Relaxed point defects in Zr3C2 (R-3m)

Each is one defect in a periodic cell, named by the atoms that it adds and removes. Nearby atoms may have rearranged, and its site needn't be the most stable one. Unless it was free, the lattice is the bulk crystal's, which may come from another functional.

Mn in place of one Zr atom (C24MnZr35, net moment 5 μB), relaxed in r2SCAN:
60
Lattice="5.0058 -8.6703 0 -3.3372 15.4139 8.152 -16.6861 25.0476 16.304" pbc="T T T"
Zr 0.002 0.001 0.006
Zr -1.643 2.868 5.551
Zr 1.649 2.863 5.554
Zr -3.344 5.813 5.551
Zr -0.001 5.78 5.553
Zr -1.702 8.667 5.554
Mn -4.999 8.674 5.698
C -1.668 4.817 6.73
C 1.669 4.813 6.737
C -3.332 7.709 6.746
C -0.003 7.709 6.737
C -5.002 10.6 6.746
C -1.679 10.591 6.744
Zr -3.333 3.856 8.146
Zr -5 6.762 8.139
Zr -6.656 9.629 8.139
Zr -3.344 9.63 8.147
Zr -1.667 6.747 8.156
Zr -5.002 12.523 8.156
C -4.996 8.676 9.553
C -1.661 8.669 9.573
C -6.671 11.561 9.561
C -3.334 11.567 9.573
C -8.341 14.453 9.561
C -5.006 14.45 9.573
Zr -5.006 10.602 10.758
Zr -1.656 10.605 10.756
Zr -6.684 13.481 10.751
Zr -3.331 13.489 10.768
Zr -8.339 16.375 10.758
Zr -5.002 16.382 10.768
Zr -10.007 15.412 13.701
Zr -6.634 15.411 13.701
Zr -11.679 18.309 13.701
Zr -8.329 18.312 13.702
Zr -13.352 21.192 13.702
Zr -9.994 21.231 13.701
C -10.006 17.344 14.888
C -6.658 17.338 14.89
C -11.674 20.237 14.883
C -8.337 20.247 14.89
C -13.34 23.123 14.883
C -10.004 23.125 14.893
Zr -13.346 19.267 16.302
Zr -10.009 19.272 16.299
Zr -15.017 22.16 16.302
Zr -11.67 22.163 16.296
Zr -13.343 25.047 16.299
C -13.343 21.197 17.704
C -10.004 21.2 17.707
C -15.014 24.086 17.726
C -11.671 24.088 17.707
C -16.683 26.976 17.726
C -13.35 26.974 17.713
Zr -13.332 23.12 18.895
Zr -10.004 23.125 18.901
Zr -15.013 26.013 18.914
Zr -11.679 26.007 18.901
Zr -16.678 28.916 18.895
Zr -13.352 28.904 18.901

Mn in place of one C atom (C23MnZr36, net moment 1.9 μB), relaxed in r2SCAN:
60
Lattice="5.0058 -8.6703 0 -3.3372 15.4139 8.152 -16.6861 25.0476 16.304" pbc="T T T"
Zr -1.673 2.874 5.526
Zr 1.657 2.893 5.519
Zr -3.354 5.784 5.526
Zr -0.024 5.766 5.52
Zr -1.672 8.659 5.519
Zr -4.993 8.678 5.584
C -1.682 4.809 6.71
C 1.667 4.817 6.694
C -0.001 7.706 6.694
C -1.681 10.59 6.716
C -3.342 7.711 6.766
C -5.005 10.59 6.766
Zr -1.661 6.739 8.112
Zr -5.006 12.532 8.112
Zr -3.296 9.657 8.164
C -1.609 8.694 9.52
C -6.712 11.58 9.525
C -3.287 11.601 9.52
C -8.345 14.408 9.525
C -4.994 14.457 9.523
Zr -1.663 10.6 10.711
Zr -6.672 13.489 10.719
Zr -3.32 13.515 10.713
Zr -4.973 16.378 10.713
Zr -4.996 10.934 10.867
Zr -8.046 16.217 10.867
Mn -10.027 17.332 11.012
Zr -10.009 15.428 13.622
Zr -11.667 18.299 13.622
Zr -8.348 18.301 13.642
Zr -6.646 15.406 13.697
Zr -13.346 21.196 13.652
Zr -10.004 21.222 13.697
C -10.013 17.34 14.845
C -11.676 20.234 14.847
C -13.343 23.123 14.847
C -6.66 17.329 14.888
C -8.347 20.249 14.888
C -9.996 23.13 14.929
Zr -13.339 19.265 16.254
Zr -10.013 19.26 16.257
Zr -6.678 19.265 16.271
Zr -11.698 22.147 16.265
Zr -8.342 22.123 16.328
Zr -15.014 22.168 16.254
Zr -13.356 25.05 16.257
Zr -10.041 25.066 16.328
C -10.025 21.131 17.671
C -13.355 21.191 17.67
C -15.023 24.103 17.663
C -11.742 24.104 17.671
C -16.673 26.96 17.663
C -13.357 26.97 17.676
Zr -13.376 23.12 18.865
Zr -15.011 26.015 18.866
Zr -11.688 26.008 18.869
Zr -16.701 28.879 18.865
Zr -13.355 28.895 18.869
Zr -10.318 22.944 19.012
Zr -15.018 31.791 24.398
